Relaxed surfaces of In2Ba3YO4 (P21/m)

Miller indices refer to the conventional cell with roughly a = 4.4 Å, b = 4.3 Å, c = 23.6 Å, beta = 90.5°. A slab's termination, or an adsorbate's site, needn't be the most stable one. Unless it was free, the lattice is the bulk crystal's, which may come from another functional.

A (001) slab (6 Ba, 4 In, 8 O and 2 Y atoms), relaxed in PBEsol:
20
Lattice="4.3439 0 0 0 4.3638 0 0 0 36.7999" pbc="T T F"
Ba 3.258 2.937 8.009
O 1.086 1.633 8.256
O 3.258 3.476 10.352
Ba 1.086 0.981 10.634
Y 3.258 3.27 12.499
O 3.258 1.089 12.826
O 1.086 3.252 12.845
Ba 1.086 1.09 14.434
In 3.258 3.273 16.295
In 3.258 1.091 18.387
In 1.086 3.273 18.412
In 1.086 1.091 20.505
Ba 3.258 3.274 22.366
O 3.258 1.112 23.955
O 1.086 3.275 23.974
Y 1.086 1.094 24.301
Ba 3.258 3.383 26.166
O 1.086 0.888 26.447
O 3.258 2.731 28.544
Ba 1.086 1.427 28.79

A (001) slab with Ba2O2 beyond the crystal's formula (8 Ba, 4 In, 10 O and 2 Y atoms), relaxed in PBEsol:
24
Lattice="4.3439 0 0 0 4.3638 0 0 0 41.9383" pbc="T T F"
Ba 1.086 1.465 8.223
O 3.258 2.688 8.351
O 1.086 0.873 10.635
Ba 3.258 3.781 10.593
O 3.258 2.946 12.969
Ba 1.086 1.336 13.189
Y 3.258 3.284 15.099
O 1.086 3.271 15.402
O 3.258 1.092 15.455
Ba 1.086 1.088 17.023
In 3.258 3.271 18.868
In 3.258 1.09 20.959
In 1.086 3.273 20.979
In 1.086 1.093 23.07
Ba 3.258 3.276 24.915
O 3.258 1.093 26.536
O 1.086 3.272 26.483
Y 1.086 1.08 26.839
Ba 3.258 3.028 28.75
O 1.086 1.418 28.969
Ba 1.086 0.583 31.345
O 3.258 3.491 31.303
O 1.086 1.676 33.588
Ba 3.258 2.898 33.715

A (001) slab with In8 beyond the crystal's formula (12 Ba, 16 In, 16 O and 4 Y atoms), relaxed in PBEsol:
48
Lattice="6.1573 0 0 0.0281 6.1572 0 0 0 43.4312" pbc="T T F"
In 2.545 1.042 8.445
In 5.617 1.973 8.406
In 0.401 5.039 8.45
In 3.463 4.135 8.501
In 4.568 0.006 10.56
In 1.435 2.997 10.561
In 4.536 3.057 11.45
In 1.513 6.077 11.45
Ba 1.504 3.036 13.976
Ba 4.578 6.097 13.973
O 6.11 1.494 15.401
O 3.027 1.485 15.574
O 6.115 4.566 15.577
O 3.048 4.571 15.668
Y 4.579 3.016 15.919
Y 1.498 6.111 15.912
Ba 4.674 0.054 17.806
Ba 1.375 2.903 17.815
O 1.19 0.214 18.013
O 4.831 2.743 18.027
O 4.25 5.755 20.311
O 1.241 2.764 20.363
Ba 1.686 0.113 20.487
Ba 4.748 3.223 20.49
Ba 1.522 3.082 22.944
Ba 4.646 6.129 22.942
O 1.968 0.43 23.069
O 5.145 3.596 23.12
O 4.535 0.451 25.404
O 2.018 2.98 25.418
Ba 1.834 0.292 25.616
Ba 4.693 3.14 25.625
Y 4.787 0.178 27.512
Y 1.739 3.241 27.519
O 0.189 4.78 27.763
O 0.181 1.709 27.857
O 3.279 4.786 27.854
O 3.257 1.7 28.03
Ba 1.705 0.158 29.455
Ba 4.816 3.255 29.458
In 4.83 0.137 31.981
In 1.724 3.274 31.981
In 1.774 0.197 32.87
In 4.798 3.189 32.871
In 5.931 5.217 34.931
In 3.749 1.221 35.025
In 0.664 2.152 34.986
In 2.836 4.313 34.982

A (001) slab with In4 beyond the crystal's formula (12 Ba, 12 In, 16 O and 4 Y atoms), relaxed in PBEsol:
44
Lattice="6.1573 0 0 0.0281 6.1572 0 0 0 43.4312" pbc="T T F"
In 5.665 1.043 9.915
In 0.417 4.121 9.925
In 2.589 1.938 9.962
In 3.5 5.018 9.955
In 4.601 3.026 12.012
In 1.497 6.106 12.013
Ba 1.505 3.031 13.978
Ba 4.596 6.105 13.981
O 3.04 1.485 15.446
O 6.13 1.507 15.59
O 3.05 4.567 15.569
O 6.117 4.576 15.76
Y 4.573 3.022 15.929
Y 1.522 6.11 15.91
Ba 4.451 0.061 17.799
Ba 1.611 2.902 17.793
O 1.777 0.224 18.019
O 4.273 2.743 18.038
O 4.33 5.783 20.343
O 1.153 2.708 20.353
Ba 1.647 0.118 20.493
Ba 4.774 3.218 20.471
Ba 1.562 3.076 22.939
Ba 4.62 6.134 22.96
O 2.056 0.486 23.078
O 5.064 3.568 23.088
O 5.093 0.451 25.393
O 1.432 2.97 25.412
Ba 1.598 0.292 25.638
Ba 4.916 3.134 25.632
Y 4.794 0.172 27.503
Y 1.715 3.242 27.521
O 3.277 4.776 27.671
O 3.237 1.687 27.841
O 0.187 4.784 27.862
O 0.169 1.709 27.985
Ba 4.798 3.247 29.45
Ba 1.704 0.163 29.453
In 4.765 0.168 31.42
In 1.74 3.245 31.418
In 0.62 1.256 33.47
In 3.701 2.152 33.517
In 5.894 4.333 33.476
In 2.82 5.231 33.506

A (001) slab with In4 beyond the crystal's formula (12 Ba, 12 In, 16 O and 4 Y atoms), relaxed in PBEsol:
44
Lattice="4.3638 0 0 0 8.6878 0 0 0 39.2513" pbc="T T F"
In 0.994 1.103 7.122
In 3.177 3.311 7.733
In 3.175 7.598 7.746
In 0.995 5.453 8.226
In 0.995 2.826 9.86
In 0.993 8.076 9.872
Ba 3.18 5.444 11.722
Ba 3.174 1.117 11.988
O 1.001 5.451 13.17
O 3.183 3.284 13.479
O 3.175 7.632 13.497
O 1.022 1.108 13.797
Y 1.002 3.349 13.825
Y 0.994 7.549 13.805
Ba 3.234 1.007 15.617
Ba 3.241 5.432 15.781
O 0.914 3.653 15.927
O 0.858 7.435 15.936
O 2.787 1.061 18.176
O 2.81 5.441 18.305
Ba 1.311 3.255 18.356
Ba 1.291 7.589 18.389
Ba 3.23 1.097 20.863
O 1.72 3.249 20.948
Ba 3.216 5.436 20.897
O 1.735 7.625 21.073
O 3.68 1.251 23.313
O 3.619 5.041 23.325
Ba 1.283 3.259 23.471
Ba 1.289 7.68 23.633
Y 3.534 1.138 25.444
Y 3.526 5.34 25.428
O 3.506 7.58 25.455
O 1.354 1.056 25.753
O 1.344 5.403 25.774
O 3.527 3.237 26.079
Ba 1.354 7.572 27.263
Ba 1.348 3.244 27.528
In 3.535 0.613 29.378
In 3.533 5.864 29.394
In 3.533 3.234 31.024
In 1.353 1.085 31.505
In 1.351 5.371 31.521
In 3.534 7.583 32.131

A (001) slab with Ba2In8 beyond the crystal's formula (14 Ba, 16 In, 16 O and 4 Y atoms), relaxed in PBEsol:
50
Lattice="4.3638 0 0 0 8.6878 0 0 0 47.1534" pbc="T T F"
Ba 1.096 3.259 8.965
In 3.277 0.522 9.546
In 3.277 5.999 9.544
In 1.095 1.014 11.801
In 3.277 3.259 11.78
In 1.095 5.505 11.796
In 3.278 7.603 12.134
In 1.096 3.262 13.876
In 1.096 7.599 14.057
Ba 3.277 1.106 15.82
Ba 3.277 5.411 15.826
O 1.119 1.091 17.442
O 3.271 3.258 17.405
O 3.27 7.603 17.405
O 1.12 5.426 17.45
Y 1.075 7.603 17.735
Y 1.079 3.257 17.766
Ba 3.048 1.073 19.656
Ba 3.039 5.443 19.661
O 1.365 3.254 19.888
O 1.347 7.607 19.875
O 2.698 1.079 22.217
O 2.674 5.437 22.218
Ba 1.223 3.251 22.367
Ba 1.21 7.609 22.361
Ba 3.318 1.079 24.792
Ba 3.305 5.437 24.787
O 1.854 3.251 24.936
O 1.83 7.609 24.936
O 3.18 1.081 27.279
O 3.163 5.434 27.265
Ba 1.489 3.245 27.492
Ba 1.479 7.615 27.497
Y 3.453 1.085 29.418
Y 3.449 5.431 29.388
O 1.258 1.085 29.749
O 3.408 3.262 29.703
O 1.257 5.43 29.749
O 3.409 7.597 29.712
Ba 1.25 3.277 31.328
Ba 1.251 7.582 31.333
In 3.432 1.089 33.096
In 3.432 5.426 33.277
In 1.25 1.085 35.019
In 3.432 3.183 35.357
In 1.25 5.429 35.374
In 3.432 7.674 35.352
In 1.25 2.689 37.61
In 1.251 8.166 37.607
Ba 3.432 5.428 38.189
